Relaxed structures from a DFT study of As on Si's site at the single Shockley stacking fault (3,1) on (0001) in SiC (P63mc); 4H polytype

They can include metastable forms, forms that only their symmetry keeps from distorting, and reference structures, such as a clean host or a free molecule. Many lattices were held, and may come from another functional. Learned potentials proposed many of the starting structures, and made any amorphous part.

A periodic cell with the fault and a point defect at one site (1 As, 144 C and 143 Si atoms, charge +1), relaxed in r2SCAN:
288
Lattice="9.2277 -5.3276 0 0 10.6552 0 -1.538 -0.8879 30.2142" pbc="T T T"
Si 4.615 -2.664 0.006
Si 7.691 -2.664 0.006
Si 0.001 0 0.006
Si 3.077 0 0.006
Si 6.153 0 0.006
Si 1.539 2.664 0.006
Si 4.615 2.664 0.006
Si 7.691 2.664 0.006
Si 0.001 5.327 0.006
Si 3.077 5.328 0.006
Si 6.153 5.328 0.006
Si 1.539 7.991 0.006
C 4.615 -2.664 1.896
C 7.691 -2.664 1.896
C 0.001 0 1.896
C 3.077 0 1.896
C 6.153 0 1.896
C 1.539 2.664 1.896
C 4.615 2.664 1.895
C 7.691 2.664 1.896
C 0.001 5.328 1.896
C 3.077 5.328 1.896
C 6.153 5.328 1.896
C 1.539 7.991 1.896
Si 7.691 -4.44 2.521
Si 3.077 -1.776 2.521
Si 6.153 -1.776 2.521
Si 1.539 0.888 2.521
Si 4.615 0.888 2.52
Si 7.691 0.888 2.521
Si 0.001 3.552 2.521
Si 3.077 3.552 2.52
Si 6.153 3.552 2.521
Si 1.539 6.215 2.521
Si 4.615 6.215 2.521
Si 0.001 8.879 2.521
C 7.69 -4.44 4.406
C 3.077 -1.776 4.406
C 6.153 -1.776 4.406
C 1.539 0.888 4.406
C 4.615 0.888 4.406
C 7.691 0.888 4.406
C 0.001 3.552 4.406
C 3.077 3.552 4.406
C 6.152 3.552 4.406
C 1.539 6.216 4.406
C 4.615 6.216 4.406
C 0.001 8.879 4.406
Si 6.152 -3.552 5.036
Si 1.538 -0.888 5.036
Si 4.615 -0.888 5.036
Si 7.69 -0.888 5.036
Si 0 1.776 5.036
Si 3.076 1.776 5.035
Si 6.152 1.776 5.035
Si 1.539 4.44 5.036
Si 4.614 4.44 5.035
Si 7.69 4.439 5.036
Si 0.001 7.103 5.036
Si 3.076 7.104 5.036
C 6.152 -3.552 6.929
C 1.538 -0.888 6.929
C 4.614 -0.888 6.929
C 7.69 -0.888 6.929
C 0 1.775 6.929
C 3.076 1.775 6.929
C 6.151 1.775 6.929
C 1.538 4.439 6.929
C 4.613 4.439 6.929
C 7.689 4.439 6.929
C 0 7.103 6.929
C 3.076 7.103 6.929
Si 7.689 -4.44 7.55
Si 3.076 -1.776 7.55
Si 6.151 -1.776 7.55
Si 1.538 0.888 7.55
Si 4.613 0.888 7.549
Si 7.689 0.888 7.55
Si 0 3.551 7.55
Si 3.075 3.551 7.549
Si 6.151 3.551 7.549
Si 1.538 6.215 7.55
Si 4.613 6.215 7.549
Si 0 8.879 7.55
C 7.689 -4.44 9.439
C 3.076 -1.776 9.439
C 6.151 -1.776 9.439
C 1.538 0.888 9.44
C 4.613 0.888 9.439
C 7.689 0.888 9.439
C 0 3.552 9.439
C 3.075 3.551 9.439
C 6.151 3.551 9.439
C 1.537 6.215 9.439
C 4.613 6.215 9.439
C 0 8.879 9.44
Si 4.614 -2.664 10.065
Si 7.69 -2.664 10.065
Si 0 0 10.065
Si 3.076 0 10.065
Si 6.152 0 10.065
Si 1.538 2.664 10.065
Si 4.614 2.664 10.065
Si 7.689 2.664 10.065
Si 0 5.327 10.065
Si 3.076 5.327 10.065
Si 6.151 5.327 10.065
Si 1.538 7.991 10.065
C 4.614 -2.664 11.963
C 7.69 -2.664 11.963
C 0 0 11.963
C 3.076 0 11.963
C 6.152 0 11.963
C 1.538 2.664 11.963
C 4.614 2.664 11.963
C 7.69 2.664 11.963
C 0 5.328 11.963
C 3.076 5.328 11.963
C 6.152 5.328 11.963
C 1.538 7.992 11.963
Si 7.689 -4.44 12.579
Si 3.076 -1.776 12.579
Si 6.152 -1.776 12.579
Si 1.538 0.888 12.579
Si 4.614 0.888 12.579
Si 7.69 0.888 12.579
Si 0 3.552 12.579
Si 3.076 3.552 12.579
Si 6.152 3.552 12.579
Si 1.538 6.216 12.579
Si 4.614 6.216 12.579
Si 0 8.879 12.579
C 7.69 -4.44 14.474
C 3.077 -1.776 14.474
C 6.153 -1.776 14.474
C 1.539 0.888 14.475
C 4.615 0.888 14.475
C 7.691 0.888 14.474
C 0.001 3.552 14.474
C 3.077 3.552 14.475
C 6.153 3.552 14.474
C 1.539 6.217 14.474
C 4.614 6.217 14.474
C 0 8.879 14.474
Si 6.152 -3.552 15.092
Si 1.537 -0.89 15.089
Si 4.616 -0.89 15.089
Si 7.69 -0.888 15.092
Si -0.001 1.776 15.089
Si 3.077 1.776 15.087
Si 6.155 1.776 15.089
Si 1.538 4.442 15.089
Si 4.615 4.442 15.089
Si 7.691 4.44 15.092
Si 0 7.104 15.092
Si 3.076 7.103 15.092
C 6.152 -3.552 16.987
C 1.537 -0.89 16.986
C 4.616 -0.89 16.986
C 7.69 -0.888 16.988
C -0.002 1.775 16.986
C 3.077 1.776 16.995
C 6.155 1.775 16.986
C 1.538 4.442 16.986
C 4.615 4.442 16.986
C 7.691 4.44 16.988
C 0.001 7.104 16.987
C 3.076 7.103 16.988
Si 4.614 -2.667 17.612
Si 7.687 -2.663 17.611
Si -0.001 -0.001 17.612
Si 3.076 -0.009 17.586
Si 6.153 -0.001 17.612
Si 1.531 2.668 17.586
Si 4.622 2.668 17.586
Si 7.693 2.665 17.611
Si -0.002 5.329 17.611
Si 3.077 5.329 17.612
Si 6.155 5.329 17.611
Si 1.538 7.988 17.612
C 4.613 -2.667 19.51
C 7.689 -2.662 19.51
C 0 0 19.512
C 3.076 -0.037 19.499
C 6.152 0 19.512
C 1.507 2.681 19.499
C 4.646 2.682 19.499
C 7.692 2.665 19.51
C -0.002 5.328 19.51
C 3.076 5.327 19.512
C 6.155 5.328 19.51
C 1.539 7.989 19.51
Si 6.152 -3.552 20.144
Si 7.692 -0.889 20.146
As 3.076 1.775 20.149
Si 7.688 4.438 20.146
Si 0 7.103 20.144
Si 3.076 7.105 20.146
Si 1.516 -0.906 20.152
Si 4.636 -0.906 20.152
Si -0.026 1.766 20.152
Si 6.179 1.766 20.152
Si 1.534 4.467 20.152
Si 4.619 4.467 20.152
C 6.152 -3.552 22.035
C 1.537 -0.889 22.037
C 4.615 -0.889 22.037
C 7.69 -0.888 22.036
C -0.001 1.775 22.037
C 6.153 1.774 22.037
C 1.538 4.44 22.037
C 4.614 4.44 22.038
C 7.69 4.439 22.037
C 0 7.103 22.035
C 3.076 7.102 22.037
C 3.076 1.775 22.082
Si 4.615 -2.669 22.67
Si 7.686 -2.662 22.67
Si -0.002 -0.002 22.672
Si 3.076 -0.028 22.684
Si 6.155 -0.002 22.672
Si 1.514 2.677 22.684
Si 4.638 2.677 22.684
Si 7.694 2.665 22.67
Si -0.004 5.33 22.67
Si 3.076 5.33 22.672
Si 6.156 5.33 22.67
Si 1.538 7.986 22.67
C 4.615 -2.664 24.55
C 7.69 -2.664 24.55
C 7.69 2.663 24.55
C 0.001 5.327 24.55
C 6.152 5.327 24.55
C 1.538 7.991 24.55
C 0 -0.001 24.551
C 3.076 -0.001 24.554
C 6.153 -0.001 24.551
C 1.538 2.663 24.554
C 4.614 2.663 24.554
C 3.077 5.327 24.551
Si 7.69 -4.44 25.188
Si 3.077 -1.781 25.19
Si 6.153 -1.777 25.188
Si 1.536 0.886 25.19
Si 4.617 0.886 25.19
Si 7.691 0.888 25.188
Si -0.003 3.553 25.19
Si 3.077 3.554 25.19
Si 6.156 3.553 25.19
Si 1.538 6.215 25.188
Si 4.615 6.215 25.188
Si 0.001 8.878 25.188
C 7.691 -4.44 27.075
C 3.077 -1.776 27.076
C 6.153 -1.776 27.075
C 1.539 0.888 27.075
C 4.615 0.888 27.075
C 7.691 0.888 27.075
C 0.001 3.552 27.076
C 3.077 3.551 27.075
C 6.153 3.552 27.076
C 1.539 6.215 27.075
C 4.615 6.215 27.075
C 0.001 8.879 27.075
Si 4.615 -2.664 27.705
Si 7.691 -2.664 27.705
Si 0 -0.001 27.705
Si 3.077 0 27.705
Si 6.153 0 27.705
Si 1.539 2.664 27.705
Si 4.615 2.664 27.705
Si 7.691 2.663 27.705
Si 0.001 5.328 27.705
Si 3.077 5.328 27.705
Si 6.153 5.328 27.705
Si 1.539 7.991 27.705
C 4.615 -2.664 29.586
C 7.691 -2.664 29.586
C 0.001 0 29.586
C 3.077 0 29.586
C 6.153 0 29.586
C 1.539 2.664 29.586
C 4.615 2.664 29.586
C 7.691 2.664 29.586
C 0.001 5.328 29.586
C 3.077 5.328 29.586
C 6.153 5.328 29.587
C 1.539 7.991 29.586

A periodic cell with the fault and a point defect at one site (1 As, 144 C and 143 Si atoms, charge +1), relaxed in r2SCAN:
288
Lattice="9.2277 -5.3276 0 0 10.6552 0 -1.538 -0.8879 30.2142" pbc="T T T"
C 4.617 -2.663 1.891
C 7.69 -2.662 1.892
C -0.031 -0.017 1.881
C 3.108 -0.017 1.881
C 6.154 0 1.891
C 1.539 2.701 1.881
C 4.616 2.665 1.893
C 7.689 2.664 1.891
C 0.002 5.33 1.891
C 3.077 5.33 1.891
C 6.151 5.327 1.891
C 1.539 7.991 1.892
Si 7.663 -4.428 2.526
Si 3.081 -1.804 2.526
Si 6.15 -1.773 2.521
As 1.539 0.889 2.524
Si 4.642 0.9 2.527
Si 7.691 0.889 2.519
Si -0.022 3.57 2.526
Si 3.1 3.57 2.526
Si 6.156 3.554 2.521
Si 1.539 6.213 2.521
Si 4.615 6.216 2.519
Si -0.003 8.851 2.526
C 7.689 -4.439 4.406
C 3.077 -1.776 4.406
C 6.152 -1.774 4.405
C 1.539 0.889 4.449
C 4.616 0.889 4.406
C 7.69 0.889 4.404
C 0 3.553 4.406
C 3.077 3.553 4.406
C 6.153 3.553 4.405
C 1.539 6.216 4.405
C 4.615 6.216 4.404
C 0.001 8.879 4.406
Si 6.148 -3.549 5.045
Si 4.617 -0.888 5.045
Si 7.686 -0.884 5.045
Si 6.157 1.779 5.045
Si 1.538 4.443 5.045
Si 4.618 4.443 5.045
Si 7.688 4.439 5.045
Si 0 7.099 5.044
Si 3.077 7.099 5.044
Si 1.539 -0.914 5.058
Si -0.023 1.79 5.058
Si 3.1 1.79 5.058
C 6.152 -3.552 6.931
C 1.538 -0.888 6.935
C 4.614 -0.887 6.931
C 7.69 -0.888 6.931
C 0 1.776 6.935
C 3.076 1.776 6.935
C 6.152 1.776 6.931
C 1.538 4.44 6.931
C 4.614 4.44 6.931
C 7.69 4.44 6.931
C 0 7.104 6.931
C 3.076 7.104 6.931
Si 7.687 -4.441 7.564
Si 3.079 -1.777 7.564
Si 6.152 -1.776 7.562
Si 1.538 0.888 7.566
Si 4.617 0.887 7.564
Si 7.69 0.888 7.562
Si 0 3.555 7.564
Si 3.076 3.555 7.564
Si 6.151 3.552 7.562
Si 1.538 6.217 7.562
Si 4.614 6.216 7.562
Si -0.003 8.878 7.564
C 7.689 -4.439 9.443
C 3.075 -1.776 9.443
C 6.151 -1.775 9.442
C 1.537 0.888 9.443
C 4.614 0.888 9.443
C 7.69 0.888 9.442
C -0.001 3.552 9.443
C 3.076 3.552 9.443
C 6.152 3.552 9.442
C 1.538 6.216 9.442
C 4.613 6.216 9.442
C 0 8.879 9.443
Si 4.614 -2.664 10.079
Si 7.689 -2.663 10.079
Si -0.001 0 10.079
Si 3.076 0 10.079
Si 6.152 0 10.079
Si 1.538 2.665 10.079
Si 4.614 2.664 10.078
Si 7.689 2.664 10.079
Si 0 5.329 10.079
Si 3.076 5.328 10.079
Si 6.151 5.328 10.079
Si 1.538 7.991 10.079
C 4.613 -2.663 11.967
C 7.689 -2.663 11.967
C -0.001 0.001 11.967
C 3.076 0.001 11.966
C 6.151 0 11.967
C 1.538 2.664 11.967
C 4.614 2.664 11.967
C 7.69 2.664 11.967
C 0 5.328 11.967
C 3.076 5.328 11.967
C 6.151 5.328 11.967
C 1.538 7.992 11.967
Si 7.689 -4.439 12.594
Si 3.075 -1.775 12.594
Si 6.151 -1.775 12.594
Si 1.538 0.888 12.594
Si 4.614 0.888 12.594
Si 7.689 0.888 12.594
Si -0.001 3.552 12.594
Si 3.076 3.552 12.594
Si 6.152 3.552 12.594
Si 1.538 6.216 12.594
Si 4.614 6.216 12.594
Si 0 8.88 12.594
C 7.69 -4.439 14.479
C 3.076 -1.776 14.479
C 6.152 -1.775 14.479
C 1.538 0.889 14.478
C 4.614 0.888 14.479
C 7.69 0.888 14.479
C 0 3.552 14.479
C 3.076 3.552 14.479
C 6.152 3.552 14.479
C 1.538 6.216 14.479
C 4.614 6.216 14.479
C 0 8.88 14.478
Si 6.152 -3.551 15.106
Si 1.538 -0.887 15.105
Si 4.614 -0.887 15.105
Si 7.69 -0.887 15.106
Si 0 1.777 15.105
Si 3.076 1.776 15.105
Si 6.152 1.776 15.105
Si 1.538 4.44 15.105
Si 4.614 4.44 15.105
Si 7.69 4.44 15.105
Si 0 7.104 15.105
Si 3.076 7.104 15.105
C 6.152 -3.551 16.992
C 1.538 -0.888 16.991
C 4.614 -0.888 16.992
C 7.69 -0.887 16.992
C 0 1.776 16.991
C 3.076 1.776 16.991
C 6.152 1.776 16.992
C 1.538 4.44 16.992
C 4.614 4.44 16.992
C 7.69 4.44 16.992
C 0.001 7.104 16.992
C 3.076 7.104 16.992
Si 4.614 -2.664 17.621
Si 7.69 -2.664 17.621
Si 0 0 17.621
Si 3.076 0 17.621
Si 6.152 0 17.621
Si 1.538 2.664 17.62
Si 4.614 2.664 17.621
Si 7.69 2.664 17.621
Si 0 5.328 17.621
Si 3.076 5.328 17.621
Si 6.152 5.328 17.621
Si 1.538 7.992 17.621
C 4.613 -2.664 19.514
C 7.689 -2.664 19.514
C 0 0 19.514
C 3.076 0 19.514
C 6.151 0 19.514
C 1.538 2.664 19.513
C 4.614 2.664 19.514
C 7.69 2.664 19.514
C 0 5.327 19.514
C 3.076 5.327 19.514
C 6.152 5.328 19.514
C 1.538 7.991 19.514
Si 6.151 -3.552 20.14
Si 1.538 -0.888 20.14
Si 4.613 -0.888 20.14
Si 7.689 -0.888 20.14
Si 0 1.776 20.14
Si 3.076 1.776 20.14
Si 6.152 1.776 20.14
Si 1.538 4.439 20.14
Si 4.614 4.44 20.14
Si 7.689 4.44 20.14
Si 0 7.103 20.14
Si 3.075 7.103 20.14
C 6.151 -3.552 22.035
C 1.537 -0.888 22.035
C 4.613 -0.888 22.035
C 7.689 -0.888 22.036
C -0.001 1.776 22.035
C 3.075 1.776 22.035
C 6.151 1.775 22.035
C 1.537 4.439 22.035
C 4.613 4.439 22.036
C 7.689 4.439 22.035
C -0.001 7.103 22.035
C 3.075 7.103 22.035
Si 4.613 -2.664 22.655
Si 7.689 -2.664 22.654
Si -0.001 0 22.654
Si 3.075 0 22.654
Si 6.151 0 22.655
Si 1.537 2.663 22.654
Si 4.613 2.663 22.654
Si 7.689 2.663 22.655
Si -0.001 5.327 22.654
Si 3.075 5.327 22.654
Si 6.151 5.327 22.655
Si 1.537 7.991 22.654
C 4.614 -2.664 24.546
C 7.689 -2.664 24.547
C 0 0 24.546
C 3.076 0 24.547
C 6.152 0 24.546
C 1.538 2.663 24.547
C 4.614 2.663 24.546
C 7.69 2.663 24.547
C 0 5.327 24.546
C 3.075 5.327 24.546
C 6.151 5.327 24.547
C 1.538 7.991 24.547
Si 7.689 -4.44 25.17
Si 3.076 -1.776 25.17
Si 6.151 -1.776 25.17
Si 1.538 0.887 25.17
Si 4.614 0.888 25.17
Si 7.69 0.887 25.17
Si 0 3.551 25.17
Si 3.076 3.551 25.17
Si 6.151 3.551 25.17
Si 1.538 6.215 25.17
Si 4.613 6.215 25.17
Si 0 8.879 25.17
C 7.689 -4.44 27.072
C 3.076 -1.776 27.07
C 6.151 -1.776 27.07
C 1.538 0.888 27.071
C 4.615 0.888 27.07
C 7.69 0.887 27.07
C 0 3.552 27.07
C 3.077 3.552 27.07
C 6.152 3.551 27.07
C 1.538 6.214 27.07
C 4.613 6.216 27.07
C 0 8.879 27.072
Si 4.614 -2.664 27.686
Si 7.688 -2.662 27.683
Si 0 0 27.681
Si 3.078 0 27.683
Si 6.152 0 27.686
Si 1.54 2.666 27.683
Si 4.614 2.664 27.686
Si 7.689 2.662 27.683
Si 0 5.327 27.686
Si 3.076 5.327 27.686
Si 6.15 5.328 27.683
Si 1.539 7.989 27.683
C 4.615 -2.663 29.582
C 7.689 -2.661 29.58
C 0.001 0.001 29.589
C 3.079 0.001 29.58
C 6.153 0.001 29.581
C 1.541 2.666 29.58
C 4.614 2.664 29.582
C 7.69 2.662 29.58
C 0.001 5.329 29.582
C 3.077 5.328 29.581
C 6.15 5.329 29.58
C 1.54 7.99 29.58
Si 3.079 -3.553 30.206
Si 6.151 -3.55 30.206
Si 1.546 -0.891 30.181
Si 4.617 -0.888 30.206
Si 0.001 1.785 30.18
Si 3.078 1.777 30.206
Si 6.151 1.775 30.206
Si -1.537 4.443 30.206
Si 1.539 4.443 30.206
Si 4.612 4.439 30.206
Si 7.683 4.436 30.18
Si 0.001 7.102 30.206

A periodic cell with the fault and a point defect at one site (1 As, 144 C and 143 Si atoms, charge +1), relaxed in r2SCAN:
288
Lattice="9.2277 -5.3276 0 0 10.6552 0 -1.538 -0.8879 30.2142" pbc="T T T"
Si 4.617 -2.664 0.004
Si 7.686 -2.634 0.008
As 0.001 0.001 -0.001
Si 3.104 -0.009 0.008
Si 6.153 0.001 0.002
Si 7.669 2.646 0.009
Si 1.544 2.693 0.008
Si 4.614 2.664 0.004
Si 0.001 5.33 0.004
Si 3.077 5.328 0.003
Si 6.126 5.319 0.008
Si 1.561 7.974 0.008
C 4.615 -2.662 1.895
C 7.691 -2.661 1.895
C 0.002 0.001 1.937
C 3.078 0 1.895
C 6.153 0.001 1.894
C 1.54 2.666 1.895
C 4.616 2.665 1.895
C 7.69 2.664 1.895
C 0.001 5.328 1.895
C 3.077 5.329 1.894
C 6.152 5.328 1.895
C 1.54 7.992 1.895
Si 7.668 -4.425 2.539
Si 3.08 -1.776 2.529
Si 6.149 -1.772 2.527
Si 1.563 0.902 2.539
Si 4.619 0.891 2.527
Si 7.691 0.884 2.527
Si 0.002 3.556 2.529
Si 3.081 3.556 2.527
Si 6.151 3.552 2.529
Si 1.54 6.212 2.527
Si 4.611 6.219 2.527
Si 0.001 8.853 2.539
C 7.691 -4.439 4.41
C 3.077 -1.775 4.407
C 6.153 -1.775 4.407
C 1.539 0.889 4.41
C 4.615 0.889 4.407
C 7.691 0.889 4.407
C 0.001 3.553 4.407
C 3.077 3.553 4.407
C 6.153 3.553 4.407
C 1.539 6.217 4.407
C 4.615 6.216 4.407
C 0.001 8.881 4.41
Si 6.149 -3.549 5.047
Si 1.541 -0.889 5.047
Si 4.615 -0.887 5.045
Si 7.69 -0.887 5.045
Si 0.001 1.78 5.047
Si 3.08 1.779 5.047
Si 6.153 1.776 5.045
Si 1.539 4.441 5.045
Si 4.614 4.441 5.045
Si 7.688 4.439 5.047
Si 0.001 7.1 5.047
Si 3.077 7.104 5.045
C 6.152 -3.551 6.932
C 1.538 -0.887 6.932
C 4.614 -0.887 6.931
C 7.69 -0.887 6.931
C 0 1.776 6.931
C 3.076 1.776 6.932
C 6.152 1.776 6.931
C 1.538 4.44 6.931
C 4.614 4.44 6.931
C 7.69 4.44 6.931
C 0 7.104 6.932
C 3.076 7.104 6.931
Si 7.69 -4.439 7.561
Si 3.077 -1.776 7.561
Si 6.152 -1.775 7.561
Si 1.538 0.888 7.561
Si 4.614 0.888 7.561
Si 7.69 0.888 7.561
Si 0 3.553 7.561
Si 3.076 3.553 7.561
Si 6.152 3.552 7.561
Si 1.538 6.216 7.561
Si 4.614 6.216 7.561
Si 0 8.88 7.561
C 7.69 -4.439 9.442
C 3.076 -1.776 9.442
C 6.152 -1.775 9.442
C 1.538 0.888 9.442
C 4.614 0.888 9.442
C 7.69 0.888 9.442
C 0 3.552 9.442
C 3.076 3.552 9.442
C 6.152 3.552 9.442
C 1.538 6.216 9.442
C 4.614 6.216 9.442
C 0 8.88 9.442
Si 4.614 -2.663 10.076
Si 7.69 -2.663 10.076
Si 0 0 10.076
Si 3.076 0 10.076
Si 6.152 0 10.076
Si 1.538 2.664 10.076
Si 4.614 2.664 10.076
Si 7.69 2.664 10.076
Si 0 5.328 10.076
Si 3.076 5.328 10.076
Si 6.152 5.328 10.076
Si 1.538 7.992 10.076
C 4.614 -2.663 11.966
C 7.69 -2.663 11.966
C 0 0 11.966
C 3.076 0.001 11.966
C 6.152 0 11.966
C 1.538 2.664 11.966
C 4.614 2.664 11.966
C 7.69 2.664 11.966
C 0 5.328 11.966
C 3.076 5.328 11.966
C 6.152 5.328 11.966
C 1.538 7.992 11.966
Si 7.69 -4.439 12.592
Si 3.076 -1.775 12.591
Si 6.152 -1.775 12.592
Si 1.538 0.888 12.592
Si 4.614 0.888 12.592
Si 7.69 0.888 12.592
Si 0 3.552 12.592
Si 3.076 3.552 12.591
Si 6.152 3.552 12.591
Si 1.538 6.216 12.592
Si 4.614 6.216 12.592
Si 0 8.88 12.591
C 7.69 -4.439 14.478
C 3.076 -1.775 14.478
C 6.152 -1.775 14.478
C 1.539 0.889 14.478
C 4.615 0.889 14.478
C 7.69 0.889 14.478
C 0.001 3.552 14.478
C 3.077 3.552 14.478
C 6.152 3.552 14.478
C 1.538 6.216 14.478
C 4.614 6.216 14.478
C 0.001 8.88 14.478
Si 6.152 -3.551 15.103
Si 1.538 -0.887 15.103
Si 4.614 -0.887 15.103
Si 7.69 -0.887 15.103
Si 0.001 1.777 15.103
Si 3.077 1.777 15.103
Si 6.152 1.777 15.103
Si 1.539 4.44 15.103
Si 4.614 4.44 15.103
Si 7.69 4.44 15.103
Si 0 7.104 15.103
Si 3.076 7.104 15.103
C 6.152 -3.551 16.991
C 1.539 -0.887 16.991
C 4.614 -0.887 16.991
C 7.69 -0.887 16.991
C 0.001 1.776 16.991
C 3.077 1.776 16.991
C 6.152 1.776 16.991
C 1.539 4.44 16.991
C 4.614 4.44 16.991
C 7.69 4.44 16.991
C 0.001 7.104 16.991
C 3.076 7.104 16.991
Si 4.614 -2.663 17.618
Si 7.69 -2.663 17.619
Si 0.001 0 17.618
Si 3.076 0.001 17.618
Si 6.152 0.001 17.618
Si 1.539 2.664 17.618
Si 4.614 2.664 17.618
Si 7.69 2.664 17.619
Si 0 5.328 17.618
Si 3.076 5.328 17.618
Si 6.152 5.328 17.618
Si 1.538 7.992 17.618
C 4.614 -2.664 19.513
C 7.69 -2.664 19.514
C 0 0 19.514
C 3.076 0 19.514
C 6.152 0 19.514
C 1.538 2.664 19.514
C 4.614 2.664 19.514
C 7.69 2.664 19.514
C 0 5.328 19.513
C 3.076 5.328 19.514
C 6.152 5.328 19.514
C 1.538 7.992 19.514
Si 6.152 -3.551 20.137
Si 1.538 -0.888 20.137
Si 4.614 -0.888 20.137
Si 7.69 -0.888 20.137
Si 0 1.776 20.137
Si 3.076 1.776 20.137
Si 6.152 1.776 20.137
Si 1.538 4.44 20.137
Si 4.614 4.44 20.137
Si 7.69 4.44 20.137
Si 0 7.103 20.137
Si 3.076 7.104 20.137
C 6.151 -3.552 22.035
C 1.538 -0.888 22.035
C 4.613 -0.888 22.035
C 7.689 -0.888 22.035
C 0 1.776 22.035
C 3.075 1.776 22.035
C 6.151 1.776 22.035
C 1.538 4.439 22.035
C 4.613 4.44 22.035
C 7.689 4.44 22.035
C 0 7.103 22.035
C 3.076 7.103 22.035
Si 4.613 -2.664 22.652
Si 7.689 -2.664 22.651
Si 0 0 22.651
Si 3.076 0 22.652
Si 6.151 0 22.652
Si 1.538 2.664 22.652
Si 4.613 2.663 22.651
Si 7.689 2.663 22.651
Si 0 5.327 22.652
Si 3.075 5.327 22.652
Si 6.151 5.328 22.651
Si 1.538 7.991 22.651
C 4.614 -2.663 24.546
C 7.689 -2.663 24.546
C 0 0 24.546
C 3.076 0 24.546
C 6.151 -0.001 24.546
C 1.538 2.664 24.546
C 4.613 2.663 24.546
C 7.69 2.663 24.546
C 0 5.327 24.546
C 3.075 5.327 24.546
C 6.151 5.328 24.546
C 1.538 7.991 24.546
Si 7.69 -4.438 25.164
Si 3.076 -1.776 25.17
Si 6.151 -1.776 25.17
Si 1.54 0.889 25.166
Si 4.614 0.888 25.17
Si 7.69 0.885 25.166
Si 0 3.552 25.169
Si 3.076 3.552 25.17
Si 6.15 3.551 25.164
Si 1.538 6.215 25.17
Si 4.611 6.217 25.166
Si 0.001 8.879 25.164
C 7.69 -4.438 27.069
C 3.076 -1.775 27.07
C 6.152 -1.776 27.071
C 1.542 0.89 27.069
C 4.615 0.888 27.07
C 7.69 0.884 27.069
C 0.001 3.552 27.07
C 3.077 3.552 27.071
C 6.151 3.552 27.069
C 1.538 6.216 27.07
C 4.611 6.218 27.069
C 0.001 8.879 27.069
Si 4.614 -2.661 27.688
Si 7.69 -2.66 27.688
Si 0.006 0.003 27.658
Si 3.079 0 27.688
Si 6.151 -0.001 27.688
Si 1.539 2.667 27.688
Si 4.611 2.662 27.688
Si 7.69 2.658 27.658
Si 0.003 5.326 27.688
Si 3.074 5.327 27.688
Si 6.147 5.331 27.658
Si 1.542 7.99 27.688
C 4.612 -2.662 29.581
C 7.691 -2.662 29.582
C 0.036 0.021 29.565
C 3.08 0.003 29.58
C 6.154 -0.002 29.581
C 7.691 2.624 29.565
C 1.542 2.666 29.58
C 4.615 2.665 29.583
C 0.001 5.325 29.58
C 3.075 5.331 29.581
C 6.118 5.349 29.566
C 1.54 7.992 29.583
